Relaxed surfaces of TmCoI (P-3m1)

Miller indices refer to the conventional cell with roughly a = 3.9 Å, c = 12.2 Å. A slab's termination, or an adsorbate's site, needn't be the most stable one. Unless it was free, the lattice is the bulk crystal's, which may come from another functional.

A (0001) slab (2 Co, 2 I and 2 Tm atoms, net moment 0.8 μB), relaxed in RPBE:
6
Lattice="3.9401 0 0 -1.9701 3.4122 0 0 0 23.1828" pbc="T T F"
I 0 2.275 7.581
Tm 0 0 9.755
Co 1.97 1.137 11.551
Co 0 2.275 11.632
Tm 0 0 13.428
I 1.97 1.137 15.601

A (0001) slab with N added as an adsorbate (6 Co, 6 I, 1 N and 6 Tm atoms, net moment 4.3 μB), relaxed in RPBE with the first 12 atoms held:
19
Lattice="0 6.8245 0 -5.9102 3.4122 0 0 0 23.1828" pbc="T T F"
I -3.94 2.275 6.331
I 0 2.275 6.331
I -1.97 5.687 6.331
Tm 0 0 8.505
Tm -1.97 3.412 8.505
Tm -3.94 6.824 8.505
Co -1.97 1.137 10.301
Co -3.94 4.55 10.301
Co 0 4.55 10.301
Co -3.94 2.275 10.382
Co 0 2.275 10.382
Co -1.97 5.687 10.382
N -3.94 2.275 12.226
Tm -5.813 3.356 12.43
Tm -2.067 3.356 12.43
Tm -3.94 6.936 12.43
I -1.886 1.089 14.583
I -0.084 4.501 14.583
I -3.94 4.646 14.583

A (0001) slab with C added as an adsorbate (1 C, 6 Co, 6 I and 6 Tm atoms, net moment 4.9 μB), relaxed in RPBE with the first 12 atoms held:
19
Lattice="0 6.8245 0 -5.9102 3.4122 0 0 0 23.1828" pbc="T T F"
I -3.94 2.275 6.331
I 0 2.275 6.331
I -1.97 5.687 6.331
Tm 0 0 8.505
Tm -1.97 3.412 8.505
Tm -3.94 6.824 8.505
Co -1.97 1.137 10.301
Co -3.94 4.55 10.301
Co 0 4.55 10.301
Co -3.94 2.275 10.382
Co 0 2.275 10.382
Co -1.97 5.687 10.382
C -3.94 2.275 12.098
Tm -5.909 3.411 12.413
Tm -1.971 3.411 12.413
Tm -3.94 6.826 12.413
I -1.927 1.113 14.574
I -0.043 4.525 14.574
I -3.94 4.599 14.574

A (0001) slab with O added as an adsorbate (6 Co, 6 I, 1 O and 6 Tm atoms, net moment 5.1 μB), relaxed in RPBE with the first 12 atoms held:
19
Lattice="0 6.8245 0 -5.9102 3.4122 0 0 0 23.1828" pbc="T T F"
I -3.94 2.275 6.331
I 0 2.275 6.331
I -1.97 5.687 6.331
Tm 0 0 8.505
Tm -1.97 3.412 8.505
Tm -3.94 6.824 8.505
Co -1.97 1.137 10.301
Co -3.94 4.55 10.301
Co 0 4.55 10.301
Co -3.94 2.275 10.382
Co 0 2.275 10.382
Co -1.97 5.687 10.382
O -3.938 2.274 12.337
Tm -5.824 3.362 12.388
Tm -2.053 3.362 12.387
Tm -3.938 6.921 12.387
I -1.868 1.078 14.558
I -0.099 4.49 14.557
I -3.938 4.665 14.557

A (0001) slab with CO added as an adsorbate (1 C, 6 Co, 6 I, 1 O and 6 Tm atoms, net moment 2.3 μB), relaxed in RPBE with the first 12 atoms held:
20
Lattice="0 6.8245 0 -5.9102 3.4122 0 0 0 23.1828" pbc="T T F"
I -3.94 2.275 6.331
I 0 2.275 6.331
I -1.97 5.687 6.331
Tm 0 0 8.505
Tm -1.97 3.412 8.505
Tm -3.94 6.824 8.505
Co -1.97 1.137 10.301
Co -3.94 4.55 10.301
Co 0 4.55 10.301
Co -3.94 2.275 10.382
Co 0 2.275 10.382
Co -1.97 5.687 10.382
Tm 0 0 12.18
Tm -1.97 3.412 12.18
Tm -3.94 6.824 12.18
I -1.97 1.138 14.355
I -3.94 4.549 14.354
I 0 4.549 14.354
C -1.97 5.682 18.688
O -1.97 6.557 19.418

A (0001) slab with H added as an adsorbate (6 Co, 1 H, 6 I and 6 Tm atoms, net moment 2.8 μB), relaxed in RPBE with the first 12 atoms held:
19
Lattice="0 6.8245 0 -5.9102 3.4122 0 0 0 23.1828" pbc="T T F"
I -3.94 2.275 6.331
I 0 2.275 6.331
I -1.97 5.687 6.331
Tm 0 0 8.505
Tm -1.97 3.412 8.505
Tm -3.94 6.824 8.505
Co -1.97 1.137 10.301
Co -3.94 4.55 10.301
Co 0 4.55 10.301
Co -3.94 2.275 10.382
Co 0 2.275 10.382
Co -1.97 5.687 10.382
H -3.94 2.275 12.01
Tm -0.011 0.006 12.208
Tm -1.959 3.419 12.208
Tm -3.94 6.812 12.208
I -1.962 1.133 14.374
I -0.008 4.545 14.374
I -3.94 4.559 14.374
